Relaxed point defects in La3YS6 (P21/m)

Each is one defect in a periodic cell, named by the atoms that it adds and removes. Nearby atoms may have rearranged, and its site needn't be the most stable one. Unless it was free, the lattice is the bulk crystal's, which may come from another functional.

S in place of one La atom (La23S49Y8, charge -3), loosely relaxed in r2SCAN+rVV10:
80
Lattice="7.5318 -8.1946 0.0274 7.5318 8.1946 0.0274 0.0576 0 15.5996" pbc="T T T"
La 5.528 -5.095 0.784
La 13.075 -1.013 0.801
La 5.474 -0.937 0.842
La 5.544 3.057 0.78
S 8.432 -5.1 1.068
S 8.465 -0.998 1.133
S 8.532 3.059 1.081
S 8.467 7.174 1.074
S 3.582 1.146 1.415
S 11.325 -3.057 1.729
S 3.809 -3.051 1.762
S 11.374 1.029 1.813
La 8.71 -3.125 3.265
S 5.792 0.498 3.326
La 1.247 1.019 3.303
La 8.62 5.144 3.284
La 8.509 1.037 3.411
S 6.465 3.347 3.46
S 6.443 -5.121 3.563
S 13.981 -0.993 3.575
S 6.585 -1.341 3.749
S 10.22 -5.076 4.545
S 2.664 -1.098 4.525
S 10.222 -1.027 4.561
S 10.18 3.065 4.581
La 12.412 1.013 4.785
La 4.877 5.074 4.826
La 4.786 -3.113 4.889
S 7.696 -7.172 6.265
S 7.702 -3.105 6.327
S 7.734 1.012 6.305
S 7.678 5.121 6.32
S 4.775 -5.155 6.972
S 4.746 -1.166 7.012
S 12.312 -1.003 6.988
S 4.744 3.182 7.015
Y 9.367 -5.132 7.129
Y 1.81 -1.033 7.103
Y 9.29 -1.01 7.187
Y 9.255 3.04 7.209
Y 5.758 1.013 8.312
Y 5.9 -3.071 8.52
Y 13.405 1.016 8.535
Y 5.858 5.115 8.513
S 2.824 1.011 8.701
S 10.316 -3.029 8.802
S 10.377 1.02 8.808
S 10.3 5.066 8.802
S 7.49 -5.141 9.448
S 7.449 -0.983 9.441
S 7.435 3.027 9.445
S 7.479 7.176 9.446
La 2.727 -1.035 10.845
La 10.261 -5.117 10.88
La 10.236 -1.02 10.913
La 10.248 3.067 10.915
S 4.939 -3.078 11.119
S 4.931 1.018 11.051
S 4.938 5.139 11.122
S 12.48 1.025 11.156
S 1.121 1.025 12.039
S 8.662 -3.073 12.145
S 8.682 1.028 12.169
S 8.675 5.119 12.15
La 6.482 -5.108 12.39
La 6.471 -1.01 12.382
La 14.024 -1.026 12.407
La 6.468 3.06 12.361
S 3.733 -1.022 13.81
S 3.722 3.099 13.777
S 11.281 -1.018 13.884
S 11.28 3.076 13.887
S 6.591 1.025 14.544
S 6.579 -3.023 14.577
S 14.099 1.036 14.562
S 6.595 5.108 14.559
La 1.978 1.037 14.809
La 9.548 -3.056 14.925
La 9.565 5.128 14.931
La 9.56 1.021 14.96

S in place of one La atom (La23S49Y8, charge -5), loosely relaxed in r2SCAN+rVV10:
80
Lattice="7.5318 -8.1946 0.0274 7.5318 8.1946 0.0274 0.0576 0 15.5996" pbc="T T T"
La 1.88 1.036 0.046
La 5.711 -1.127 0.65
La 5.703 3.165 0.651
La 5.51 -5.103 0.779
La 13.064 -1.045 0.821
S 8.293 -4.683 0.937
S 8.332 6.76 0.997
S 8.582 -0.982 1.094
S 8.575 3.029 1.097
S 4.328 1.013 1.406
S 11.347 -3.144 1.697
S 3.817 -3.009 1.675
S 11.388 1.02 1.819
S 1.572 1.087 2.809
La 8.539 -3.089 3.253
La 8.527 5.1 3.273
La 8.503 1.013 3.376
S 6.345 -4.976 3.519
S 6.33 -0.971 3.528
S 6.313 3.007 3.531
S 13.886 -1.158 3.558
La 3.892 1.037 4.11
S 10.183 -0.99 4.535
S 10.18 3.026 4.537
S 2.55 -1.405 4.716
La 12.582 1.033 4.686
S 10.102 -4.705 4.796
La 4.835 -3.034 4.806
La 4.853 5.099 4.828
S 7.604 -3.013 6.349
S 7.749 1.022 6.313
S 7.619 5.058 6.349
S 7.661 -7.167 6.384
S 4.758 -5.127 6.943
S 4.712 -0.997 6.987
S 12.294 -1.017 6.977
S 4.732 3.05 7.003
Y 9.318 -1.017 7.149
Y 1.709 -1.046 7.212
Y 9.323 3.054 7.154
Y 9.229 -5.098 7.263
Y 5.824 1.023 8.371
Y 5.806 -3.019 8.479
Y 13.41 1.026 8.505
Y 5.819 5.07 8.489
S 10.347 -3.054 8.79
S 2.759 1.023 8.795
S 10.396 1.023 8.773
S 10.341 5.106 8.786
S 7.478 -1.001 9.428
S 7.484 3.048 9.434
S 7.428 -5.078 9.482
S 7.436 7.133 9.48
La 2.739 -0.989 10.935
La 10.309 -1.016 10.88
La 10.309 3.069 10.878
La 10.278 -5.153 10.961
S 4.95 -3.064 11.114
S 4.962 1.028 11.059
S 12.512 1.027 11.142
S 4.955 5.12 11.119
S 8.729 -3.049 12.071
S 8.762 1.028 12.099
S 8.727 5.097 12.079
S 1.184 1.032 12.217
La 6.524 -1.001 12.312
La 6.522 3.057 12.318
La 6.555 -5.141 12.39
La 14.09 -0.997 12.42
S 11.349 -0.963 13.826
S 11.34 3.026 13.832
S 3.725 -0.926 13.879
S 3.736 2.986 13.885
S 6.6 -3.052 14.364
S 6.719 1.025 14.445
S 6.616 5.117 14.391
S 14.153 1.019 14.673
La 9.658 -3.054 14.816
La 9.649 5.128 14.832
La 9.608 1.026 14.913

S in place of one La atom (La23S49Y8, charge +2, atomic moments summing to 0.6 μB), loosely relaxed in r2SCAN+rVV10:
80
Lattice="7.5318 -8.1946 0.0274 7.5318 8.1946 0.0274 0.0576 0 15.5996" pbc="T T T"
La 5.392 -1.039 0.619
La 5.565 -5.152 0.725
La 13.071 -1.036 0.77
La 5.513 3.039 0.798
S 8.507 -5.143 1.077
S 8.478 3.054 1.058
S 8.483 7.141 1.074
S 8.393 -1.063 1.21
S 3.751 0.994 1.564
S 3.813 -3.137 1.735
S 11.339 -3.069 1.778
S 11.327 1.007 1.761
La 1.292 0.969 3.249
La 8.566 1.064 3.218
La 8.58 5.076 3.238
La 8.701 -3.168 3.296
S 6.584 -1.109 3.267
S 6.46 -5.183 3.49
S 13.956 -1.068 3.54
S 6.432 3.083 3.578
S 2.645 -1.191 4.534
S 10.181 -0.985 4.544
La 4.862 -3.105 4.59
S 10.163 3.013 4.56
S 10.24 -5.126 4.655
La 12.397 0.984 4.723
La 4.867 5.075 4.78
S 5.538 0.635 5.822
S 7.564 -7.256 6.166
S 7.627 -3.022 6.19
S 7.575 0.927 6.238
S 7.65 5.066 6.267
S 4.801 -5.078 6.863
S 4.844 -1.011 6.92
S 12.277 -1.07 7.036
Y 1.727 -0.953 7.048
Y 9.04 -5.224 7.057
Y 9.368 -1.078 7.115
Y 9.451 3.205 7.179
S 4.216 3.871 7.632
Y 5.956 -3.13 8.481
Y 13.273 1.053 8.467
S 10.215 -3.259 8.625
S 2.953 -2.915 8.57
S 2.901 1.034 8.602
Y 5.875 1.039 8.628
Y 6.306 5.317 8.59
S 10.317 1.051 8.657
S 7.445 -5.176 9.4
S 7.546 -1.058 9.385
S 7.549 3.053 9.379
S 7.585 7.415 9.437
La 2.741 -1.002 10.841
La 10.285 -5.18 10.899
La 10.281 -0.984 10.943
La 10.276 3.083 10.914
S 4.94 5.173 10.987
S 4.949 -3.078 11.054
S 4.946 1.01 11.128
S 12.434 1.021 11.092
S 8.712 -3.092 12.061
S 1.146 1.034 12.071
S 8.687 1.043 12.108
S 8.664 5.133 12.062
La 6.484 -5.13 12.362
La 6.514 -1.051 12.384
La 14.016 -1.012 12.42
La 6.471 3.097 12.407
S 3.737 -1.059 13.763
S 3.744 3.075 13.784
S 11.254 3.066 13.832
S 11.249 -1.035 13.852
S 6.63 -3.096 14.503
S 6.622 1.012 14.525
S 14.12 1.009 14.54
S 6.585 5.108 14.521
La 9.582 -3.113 14.894
La 2.027 1.007 14.856
La 9.576 1.024 14.903
La 9.536 5.115 14.884

S in place of one La atom (La23S49Y8, charge -2, atomic moments summing to 0.7 μB), loosely relaxed in r2SCAN+rVV10:
80
Lattice="7.5318 -8.1946 0.0274 7.5318 8.1946 0.0274 0.0576 0 15.5996" pbc="T T T"
La 5.495 -1.004 0.647
La 5.538 -5.118 0.78
La 13.081 -1.025 0.798
La 5.593 3.1 0.767
S 8.488 -5.149 1.096
S 0.964 -1.013 1.064
S 8.539 3.062 1.088
S 8.399 -1.027 1.166
S 3.679 1.123 1.549
S 11.329 -3.056 1.742
S 3.86 -3.034 1.77
S 11.351 1.014 1.792
S 5.539 0.399 3.203
La 8.684 -3.124 3.287
La 8.616 5.149 3.295
La 1.192 1.017 3.365
La 8.454 1.067 3.388
S 6.473 3.319 3.489
S 6.423 -5.114 3.552
S 13.962 -0.993 3.571
S 6.596 -1.198 3.991
S 10.208 -5.072 4.543
S 2.639 -1.101 4.535
S 10.189 -1.001 4.543
S 10.16 3.054 4.569
La 12.376 1.015 4.779
La 4.863 5.074 4.824
La 4.768 -3.109 4.891
S 7.685 -7.165 6.267
S 7.681 -3.075 6.287
S 7.721 1.039 6.298
S 7.671 5.133 6.313
S 4.771 -5.147 6.958
S 4.724 -1.163 7.024
S 12.305 -0.999 6.973
S 4.741 3.191 7.011
Y 9.363 -5.119 7.127
Y 1.8 -1.031 7.113
Y 9.29 -0.994 7.179
Y 9.25 3.058 7.207
Y 5.752 1.02 8.304
Y 5.881 -3.067 8.521
Y 13.399 1.02 8.53
Y 5.863 5.12 8.51
S 2.817 1.025 8.698
S 10.307 -3.022 8.791
S 10.373 1.026 8.794
S 10.304 5.067 8.804
S 7.49 -5.134 9.436
S 7.453 -0.98 9.431
S 7.441 3.029 9.443
S 7.483 7.185 9.443
La 2.741 -1.03 10.825
La 10.271 -5.117 10.871
La 10.26 -1.019 10.902
La 10.254 3.064 10.91
S 4.941 1.023 11.048
S 4.942 -3.082 11.124
S 4.937 5.133 11.123
S 12.482 1.025 11.156
S 8.692 -3.071 12.145
S 1.153 1.018 12.07
S 8.697 1.02 12.163
S 8.699 5.131 12.155
La 6.5 -1.01 12.322
La 6.488 3.066 12.342
La 6.501 -5.12 12.37
La 14.032 -1.028 12.395
S 3.761 -1.023 13.826
S 3.741 3.075 13.821
S 11.287 -1.024 13.906
S 11.284 3.062 13.897
S 6.617 -3.082 14.546
S 6.611 1.043 14.527
S 14.123 1.027 14.568
S 6.619 5.121 14.551
La 1.993 1.022 14.83
La 9.578 -3.075 14.935
La 9.576 5.115 14.936
La 9.569 1.01 14.961

S in place of one La atom (La23S49Y8, charge -4, atomic moments summing to 0.7 μB), relaxed in r2SCAN+rVV10:
80
Lattice="7.5318 -8.1946 0.0274 7.5318 8.1946 0.0274 0.0576 0 15.5996" pbc="T T T"
La 5.677 -1.097 0.66
La 5.676 3.149 0.662
La 5.562 -5.097 0.802
La 13.092 -1.04 0.831
S 8.414 -4.781 1.03
S 8.408 6.826 1.024
S 8.558 -0.98 1.11
S 8.56 3.031 1.105
S 4.217 1.025 1.442
S 11.364 -3.114 1.712
S 3.831 -3.026 1.687
S 11.405 1.03 1.817
S 1.431 1.028 2.74
La 8.517 -3.043 3.282
La 8.522 5.095 3.28
La 8.52 1.025 3.382
S 6.34 -4.949 3.542
S 6.302 -0.936 3.536
S 6.307 2.99 3.536
S 13.886 -1.18 3.568
La 4.027 1.032 4.198
S 10.174 -0.993 4.548
S 10.173 3.045 4.548
S 2.53 -1.32 4.647
S 10.065 -4.811 4.681
La 12.587 1.028 4.693
La 4.8 -3.031 4.795
La 4.808 5.09 4.792
S 7.617 -3.01 6.33
S 7.741 1.028 6.31
S 7.619 5.065 6.33
S 7.65 -7.167 6.379
S 4.755 -5.123 6.939
S 4.706 -0.988 6.947
S 4.708 3.044 6.948
S 12.288 -1.02 6.967
Y 9.231 -5.1 7.227
Y 1.699 -1.04 7.196
Y 9.313 -1.005 7.165
Y 9.315 3.059 7.164
Y 5.819 1.027 8.369
Y 5.811 -3.023 8.472
Y 13.402 1.027 8.509
Y 5.814 5.076 8.475
S 10.352 -3.065 8.784
S 2.766 1.027 8.786
S 10.396 1.027 8.783
S 10.352 5.119 8.783
S 7.468 -1.002 9.423
S 7.471 3.053 9.424
S 7.438 -5.083 9.473
S 7.439 7.139 9.472
La 2.742 -0.996 10.926
La 10.309 -1.019 10.89
La 10.312 3.071 10.888
La 10.278 -5.148 10.953
S 4.957 -3.063 11.117
S 4.966 1.023 11.061
S 12.513 1.025 11.149
S 4.957 5.119 11.118
S 8.729 -3.05 12.093
S 8.759 1.028 12.11
S 8.728 5.098 12.092
S 1.193 1.028 12.238
La 6.527 -1.006 12.325
La 6.523 3.058 12.321
La 6.545 -5.135 12.392
La 14.081 -1.007 12.418
S 11.355 -0.978 13.845
S 11.351 3.027 13.849
S 3.75 -0.949 13.875
S 3.747 3.003 13.879
S 6.639 -3.072 14.429
S 6.637 5.122 14.428
S 6.714 1.026 14.462
S 14.151 1.026 14.661
La 9.655 -3.049 14.861
La 9.621 1.021 14.926
La 9.655 5.106 14.856
La 1.957 1.021 15.401

S in place of one Y atom (La24S49Y7, charge +1), loosely relaxed in r2SCAN+rVV10:
80
Lattice="7.5318 -8.1946 0.0274 7.5318 8.1946 0.0274 0.0576 0 15.5996" pbc="T T T"
La 5.558 -5.116 0.721
La 13.087 -1.041 0.746
La 5.508 -1.039 0.787
La 5.508 3.071 0.785
S 8.501 -5.114 1.092
S 8.494 -1.05 1.071
S 8.494 3.085 1.066
S 8.498 7.146 1.093
S 3.808 -3.095 1.788
S 11.344 -3.066 1.822
S 3.806 1.016 1.772
S 11.361 1.02 1.757
La 8.636 1.02 3.105
La 1.096 1.015 3.236
La 8.596 -3.073 3.288
La 8.602 5.106 3.293
S 6.425 -5.119 3.508
S 13.954 -1.044 3.533
S 6.447 -0.93 3.585
S 6.447 2.968 3.581
S 10.142 -5.126 4.542
S 2.615 -1.033 4.514
S 10.135 -0.962 4.536
S 10.135 2.993 4.539
La 4.848 -3.045 4.712
La 12.39 1.018 4.743
La 4.847 5.078 4.719
La 4.783 1.02 4.953
S 7.613 -7.176 6.214
S 7.677 -3.012 6.272
S 7.682 5.043 6.274
S 7.554 1.016 6.622
S 4.768 -5.11 6.869
S 4.674 -1.133 6.916
S 12.299 -1.046 6.896
S 4.675 3.164 6.917
Y 1.701 -1.029 7.141
Y 9.233 -5.131 7.171
Y 9.442 -1.068 7.165
Y 9.443 3.101 7.167
Y 5.744 -3.082 8.413
Y 5.74 5.118 8.408
Y 13.407 1.019 8.507
S 6.626 1.018 8.57
S 2.617 1.017 8.712
S 10.273 -3.021 8.8
S 10.437 1.015 8.75
S 10.268 5.056 8.802
S 7.403 -5.064 9.4
S 7.498 -0.765 9.356
S 7.499 2.801 9.354
S 7.4 7.099 9.398
La 10.304 -5.172 10.843
La 2.769 -0.988 10.818
La 10.36 -1.017 10.972
La 10.363 3.048 10.971
S 4.985 -3.02 11.07
S 4.988 1.016 11.063
S 12.533 1.015 11.146
S 4.988 5.056 11.067
S 8.688 -3.027 12.073
S 1.18 1.02 12.101
S 8.703 1.017 12.14
S 8.689 5.058 12.074
La 6.544 -5.103 12.354
La 14.08 -1.056 12.382
La 6.459 -0.988 12.451
La 6.457 3.023 12.45
S 3.766 -1.028 13.858
S 11.315 -1.042 13.851
S 3.763 3.064 13.861
S 11.314 3.076 13.854
S 6.616 -3.068 14.546
S 6.616 5.103 14.547
S 6.623 1.015 14.609
S 14.157 1.019 14.566
La 9.572 -3.087 14.89
La 2.049 1.015 14.898
La 9.611 1.014 14.892
La 9.574 5.126 14.889

S in place of one Y atom (La24S49Y7, charge -1), relaxed in r2SCAN+rVV10:
80
Lattice="7.5318 -8.1946 0.0274 7.5318 8.1946 0.0274 0.0576 0 15.5996" pbc="T T T"
La 5.562 -5.13 0.724
La 5.561 3.095 0.725
La 5.553 -1.005 0.766
La 13.113 -1.031 0.755
S 8.52 -5.12 1.09
S 1.015 -1.023 1.079
S 8.51 -1.025 1.1
S 8.533 3.089 1.099
S 3.862 -3.078 1.788
S 11.367 -3.056 1.774
S 11.383 1.013 1.784
S 3.853 1.052 1.77
La 8.627 -3.069 3.271
La 1.16 1.016 3.259
La 8.642 1.038 3.29
La 8.663 5.133 3.298
S 6.46 -5.153 3.497
S 6.426 -0.997 3.537
S 14.006 -1.014 3.538
S 6.459 3.118 3.505
S 10.179 -5.114 4.524
S 10.213 -1.04 4.507
S 10.213 3.099 4.547
S 2.751 -1.015 4.589
La 4.912 -3.118 4.708
La 12.412 1.007 4.778
La 4.86 5.137 4.769
La 4.963 1.143 4.915
S 7.738 1.031 6.108
S 7.648 -7.147 6.215
S 7.622 -3.059 6.206
S 7.678 5.119 6.232
S 4.756 -1.001 6.87
S 12.29 -1.034 6.943
S 12.269 3.019 6.935
S 4.661 3.249 6.917
Y 9.278 -0.983 7.082
Y 9.273 -5.067 7.156
Y 1.678 -0.994 7.155
Y 9.225 3.031 7.198
Y 5.702 -3.158 8.517
Y 13.359 0.993 8.51
Y 5.942 5.036 8.484
S 2.861 -3.05 8.682
S 2.683 1.049 8.693
S 10.139 -2.966 8.804
S 5.372 -0.184 8.781
S 10.318 0.975 8.765
S 7.264 -1.067 9.265
S 7.397 -5.124 9.411
S 7.459 7.167 9.406
S 7.591 3.153 9.481
La 10.301 -5.134 10.848
La 2.836 -0.979 10.798
La 10.357 -1.019 10.94
La 10.224 3.092 10.873
S 12.491 1.025 11.135
S 4.96 5.124 11.074
S 4.927 -3.099 11.159
S 4.929 1.052 11.232
S 8.694 -3.044 12.107
S 1.201 1.037 12.098
S 8.696 0.976 12.119
S 8.76 5.191 12.144
La 6.541 3.079 12.308
La 6.522 -5.127 12.358
La 6.478 -1.005 12.439
La 14.098 -1.021 12.376
S 3.813 -1.029 13.909
S 11.337 -1.02 13.877
S 3.779 3.103 13.859
S 11.307 3.057 13.892
S 6.658 -7.176 14.544
S 6.655 5.128 14.526
S 6.635 -3.076 14.562
S 6.65 1.044 14.569
La 9.599 -3.061 14.904
La 2.095 1.031 14.885
La 9.597 1.017 14.916
La 9.61 5.127 14.915

S in place of one Y atom (La24S49Y7, charge -3), relaxed in r2SCAN+rVV10:
80
Lattice="7.5318 -8.1946 0.0274 7.5318 8.1946 0.0274 0.0576 0 15.5996" pbc="T T T"
La 5.539 -5.117 0.709
La 5.535 -1.001 0.715
La 13.079 -1.029 0.733
La 5.523 3.079 0.728
S 0.959 -1.019 1.042
S 8.488 -5.115 1.083
S 8.49 -1.01 1.105
S 8.497 3.087 1.095
S 3.822 -3.066 1.739
S 3.802 1.03 1.694
S 11.359 -3.057 1.799
S 11.362 1.024 1.766
La 1.12 1.03 3.224
La 8.605 -3.075 3.296
La 8.61 1.036 3.296
La 8.616 5.131 3.281
S 6.428 -5.138 3.482
S 6.401 -0.978 3.498
S 13.963 -1.009 3.516
S 6.416 3.053 3.524
S 2.631 -0.993 4.447
S 10.192 -5.146 4.502
S 10.231 -1.034 4.463
S 10.176 3.098 4.535
La 4.835 -3.068 4.694
La 4.857 5.113 4.749
La 12.4 1.04 4.778
La 4.956 1.034 5.082
S 7.769 1 6.138
S 7.636 -7.157 6.192
S 7.699 -3.057 6.162
S 7.686 5.127 6.221
S 4.685 -1.206 6.755
S 4.74 -5.114 6.903
S 12.306 -1.01 6.908
S 4.717 3.243 6.882
Y 9.279 -5.101 7.127
Y 1.775 -1.008 7.098
Y 9.372 -0.997 7.063
Y 9.227 3.043 7.198
Y 5.743 -2.98 8.489
Y 13.367 1.04 8.496
Y 5.91 5.061 8.486
S 2.713 1.041 8.632
S 2.836 -3.032 8.722
S 10.342 -3.035 8.74
S 10.356 1.009 8.745
S 7.805 -1.457 9.331
S 7.407 -5.096 9.365
S 7.447 7.185 9.383
S 7.578 3.188 9.477
S 6.156 -0.2 9.614
La 10.23 -5.112 10.798
La 2.831 -0.941 10.775
La 10.323 -1.038 10.921
La 10.216 3.109 10.87
S 4.914 -3.158 11.145
S 12.474 1.032 11.129
S 4.947 5.135 11.1
S 4.627 1.219 11.47
S 1.143 1.035 12.075
S 8.686 0.991 12.102
S 8.744 5.216 12.135
S 8.714 -3.086 12.181
La 6.428 -0.954 12.285
La 6.495 3.085 12.307
La 6.515 -5.115 12.351
La 14.083 -1.011 12.356
S 3.783 -1.051 13.9
S 11.306 -1.007 13.88
S 11.273 3.054 13.895
S 3.761 3.169 13.99
S 6.598 -3.075 14.55
S 6.636 1.049 14.545
S 6.628 5.126 14.52
S 14.166 1.028 14.566
La 9.554 -3.044 14.936
La 2.092 1.039 14.863
La 9.559 1.02 14.908
La 9.572 5.128 14.905

S in place of one Y atom (La24S49Y7, charge +2, atomic moments summing to 0.7 μB), loosely relaxed in r2SCAN+rVV10:
80
Lattice="7.5318 -8.1946 0.0274 7.5318 8.1946 0.0274 0.0576 0 15.5996" pbc="T T T"
La 5.557 -5.124 0.727
La 5.509 -1.033 0.784
La 13.087 -1.036 0.752
La 5.508 3.067 0.785
S 8.502 -5.111 1.091
S 8.49 -1.043 1.07
S 8.491 3.077 1.068
S 8.5 7.144 1.09
S 3.818 -3.095 1.791
S 11.351 -3.064 1.819
S 3.8 1.016 1.779
S 11.359 1.019 1.764
La 8.637 1.016 3.107
La 1.089 1.016 3.225
La 8.609 -3.059 3.274
La 8.609 5.098 3.276
S 6.429 -5.101 3.519
S 13.959 -1.057 3.543
S 6.441 -0.939 3.586
S 6.444 2.975 3.585
S 10.147 -5.118 4.53
S 2.616 -1.04 4.503
S 10.145 -0.959 4.543
S 10.144 2.991 4.541
La 4.835 -3.04 4.715
La 12.401 1.018 4.733
La 4.836 5.076 4.714
La 4.787 1.019 4.918
S 7.647 -7.177 6.228
S 7.648 -2.977 6.269
S 7.648 5.01 6.269
S 7.566 1.018 6.612
S 4.782 -5.104 6.874
S 12.314 -1.057 6.901
S 4.634 -1.069 6.976
S 4.638 3.103 6.976
Y 9.215 -5.056 7.123
Y 1.683 -1.105 7.095
Y 9.454 -1.06 7.169
Y 9.454 3.095 7.168
Y 5.751 -3.073 8.408
Y 5.749 5.108 8.409
Y 13.399 1.017 8.494
S 6.646 1.018 8.554
S 2.536 1.016 8.724
S 10.445 1.017 8.744
S 10.275 -3.019 8.805
S 10.274 5.053 8.806
S 7.456 -5.102 9.389
S 7.507 -0.76 9.357
S 7.508 2.796 9.356
S 7.456 7.137 9.389
La 10.307 -5.115 10.913
La 2.772 -1.051 10.886
La 10.363 -1 10.979
S 4.934 1.014 10.997
La 10.366 3.033 10.979
S 5.007 -3.046 11.06
S 12.544 1.016 11.137
S 5.005 5.084 11.06
S 8.68 -3.009 12.081
S 1.189 1.018 12.086
S 8.689 1.019 12.139
S 8.679 5.039 12.083
La 6.543 -5.113 12.376
La 6.453 -0.987 12.446
La 14.079 -1.046 12.403
La 6.448 3.022 12.442
S 3.76 -1.039 13.843
S 3.756 3.074 13.844
S 11.32 -1.043 13.853
S 11.317 3.076 13.858
S 6.612 -3.065 14.547
S 6.61 5.098 14.546
S 6.609 1.018 14.593
S 14.167 1.018 14.561
La 9.571 -3.078 14.897
La 2.051 1.015 14.896
La 9.611 1.014 14.888
La 9.57 5.116 14.897

S in place of one Y atom (La24S49Y7, charge -2, atomic moments summing to 0.7 μB), loosely relaxed in r2SCAN+rVV10:
80
Lattice="7.5318 -8.1946 0.0274 7.5318 8.1946 0.0274 0.0576 0 15.5996" pbc="T T T"
La 5.543 -5.116 0.708
La 5.543 -1.005 0.728
La 13.081 -1.022 0.746
La 5.534 3.076 0.73
S 0.969 -1.022 1.046
S 8.493 -5.108 1.076
S 8.505 -1.021 1.097
S 8.5 3.081 1.096
S 3.828 -3.07 1.745
S 3.809 1.034 1.696
S 11.362 -3.064 1.778
S 11.362 1.031 1.771
La 1.13 1.031 3.23
La 8.613 -3.074 3.289
La 8.613 1.034 3.299
La 8.619 5.128 3.286
S 6.44 -5.141 3.487
S 6.41 -0.977 3.503
S 13.974 -1.013 3.524
S 6.418 3.056 3.525
S 10.195 -5.138 4.513
S 2.65 -0.993 4.454
S 10.227 -1.036 4.483
S 10.186 3.092 4.532
La 4.846 -3.073 4.683
La 12.409 1.028 4.776
La 4.861 5.115 4.758
La 4.958 1.047 5.077
S 7.759 1.005 6.144
S 7.655 -7.16 6.212
S 7.68 -3.047 6.191
S 7.694 5.125 6.229
S 4.688 -1.208 6.754
S 12.303 -1.022 6.93
S 12.273 3.057 6.926
S 4.687 3.269 6.919
Y 9.273 -5.087 7.138
Y 1.783 -1.009 7.099
Y 9.347 -0.992 7.069
Y 9.232 3.036 7.19
Y 5.7 -3.044 8.479
Y 13.378 1.028 8.497
Y 5.951 5.066 8.488
S 2.837 -3.053 8.721
S 2.751 1.044 8.664
S 10.217 -2.991 8.781
S 10.343 1 8.752
S 7.408 -5.098 9.382
S 7.618 -1.316 9.403
S 5.892 -0.148 9.385
S 7.476 7.193 9.387
S 7.581 3.167 9.483
La 10.249 -5.109 10.81
La 2.817 -0.971 10.778
La 10.328 -1.015 10.929
La 10.219 3.098 10.872
S 4.918 -3.143 11.146
S 12.481 1.031 11.126
S 4.95 5.137 11.078
S 4.763 1.166 11.434
S 1.175 1.036 12.083
S 8.667 0.983 12.101
S 8.751 5.21 12.146
S 8.714 -3.072 12.155
La 6.522 -5.122 12.347
La 6.444 -1.004 12.333
La 6.548 3.127 12.322
La 14.083 -1.009 12.357
S 3.787 -1.039 13.887
S 11.313 -1.012 13.873
S 3.777 3.126 13.887
S 11.284 3.052 13.886
S 6.611 -3.064 14.534
S 6.641 1.04 14.547
S 6.633 5.132 14.527
S 14.17 1.026 14.56
La 9.576 -3.058 14.917
La 2.084 1.041 14.874
La 9.569 1.021 14.908
La 9.59 5.122 14.915

La in place of one S atom (La25S47Y8, charge +1), loosely relaxed in r2SCAN+rVV10:
80
Lattice="7.5318 -8.1946 0.0274 7.5318 8.1946 0.0274 0.0576 0 15.5996" pbc="T T T"
La 6.013 -1.126 0.546
La 5.611 -5.128 0.695
La 5.648 3.05 0.678
La 13.007 -1.046 0.762
S 8.731 -1.053 1.136
S 0.93 -0.901 1.118
S 8.53 3.096 1.124
S 8.661 -5.29 1.159
S 11.396 -3.168 1.782
S 3.881 -3.064 1.757
S 11.392 1.075 1.775
La 3.537 -0.37 1.914
La 8.601 -3.111 3.305
La 8.539 1.036 3.282
S 6.23 -0.911 3.414
La 8.496 5.096 3.359
La 8.256 -7.114 3.504
S 6.329 -5.03 3.502
S 6.33 3.035 3.508
S 13.843 -1.054 3.557
S 10.191 -5.216 4.512
S 10.117 -1.017 4.521
S 2.603 -0.93 4.501
S 10.125 3.092 4.531
La 4.794 -3.049 4.798
La 12.265 1.04 4.765
La 4.761 5.117 4.753
La 4.883 1.113 5.066
S 7.631 -3.046 6.196
S 7.642 5.139 6.214
S 7.583 -7.143 6.299
S 7.646 1.037 6.261
S 4.724 -5.091 6.906
S 12.254 -1.011 6.926
S 4.739 -1.027 6.97
S 4.765 3.135 7.001
Y 9.233 -5.085 7.165
Y 1.671 -1.009 7.157
Y 9.284 -1.015 7.157
Y 9.278 3.089 7.166
Y 5.822 -3.06 8.492
Y 13.296 1.046 8.496
Y 5.83 5.165 8.481
Y 5.879 1.043 8.556
S 10.33 -3.056 8.722
S 10.343 1.046 8.718
S 2.816 1.055 8.657
S 10.327 5.138 8.724
S 7.429 -5.099 9.382
S 7.47 -1.024 9.409
S 7.467 3.105 9.425
S 7.446 7.197 9.383
La 2.739 -1.013 10.746
La 10.309 -5.102 10.839
La 10.302 -1.019 10.863
La 10.284 3.099 10.877
S 4.924 -2.996 11.126
S 4.936 0.989 11.137
S 12.46 1.035 11.116
S 4.952 5.113 11.088
S 1.125 1.026 11.955
S 8.765 -3.085 12.092
S 8.768 1.049 12.083
S 8.744 5.195 12.14
La 6.508 -5.101 12.269
La 6.62 -1.011 12.308
La 6.552 3.079 12.339
La 14.026 -1.027 12.354
S 3.796 2.987 13.844
S 11.312 -1.045 13.86
S 11.312 3.157 13.889
S 3.792 -0.892 14.308
S 6.766 -3.177 14.453
S 6.763 1.045 14.463
S 14.056 1.013 14.5
S 6.635 5.128 14.541
La 1.829 1.094 14.639
La 9.687 -3.129 14.9
La 9.665 1.043 14.886
La 9.554 5.123 14.927
